Relaxed structures: P63/mmc Hf(0001) on P63/mmc TaS2(0001)

1 cell of Hf(0001) on 1 of TaS2(0001), with [1-210] along [11-20]; the film is strained by +4.4% and +4.4% in the plane and −1.7% along its normal. The learned potential PET-MAD placed the film on the substrate, for up to three pairs of terminations. DFT then relaxed up to 6 Å on each side of the interface, with the rest of the substrate held and the rest of the film rigid, and the same atoms of each slab alone.

The interface (Hf5S4Ta2), relaxed in r2SCAN+rVV10:
11
Lattice="3.322 0 0 -1.661 2.8769 0 0 0 34.56" pbc="T T F"
S -0.005 1.924 6.853
Ta -0.003 0.008 8.413
S -0.001 1.929 9.958
S 1.664 0.965 12.955
Ta 0.005 0.004 14.497
S 1.668 0.963 16.152
Hf 0.006 0.004 17.919
Hf 0 1.925 20.348
Hf -0.005 0.01 22.786
Hf -0.005 1.929 25.313
Hf 3.313 0.009 27.672

The strained slab of P63/mmc Hf(0001) alone (Hf5), relaxed in r2SCAN+rVV10:
5
Lattice="3.322 0 0 -1.661 2.8769 0 0 0 23.04" pbc="T T F"
Hf 0.02 0.005 6.72
Hf 0.013 1.927 9.031
Hf 0.011 0.009 11.518
Hf 0.011 1.928 14.045
Hf 0.007 0.009 16.403
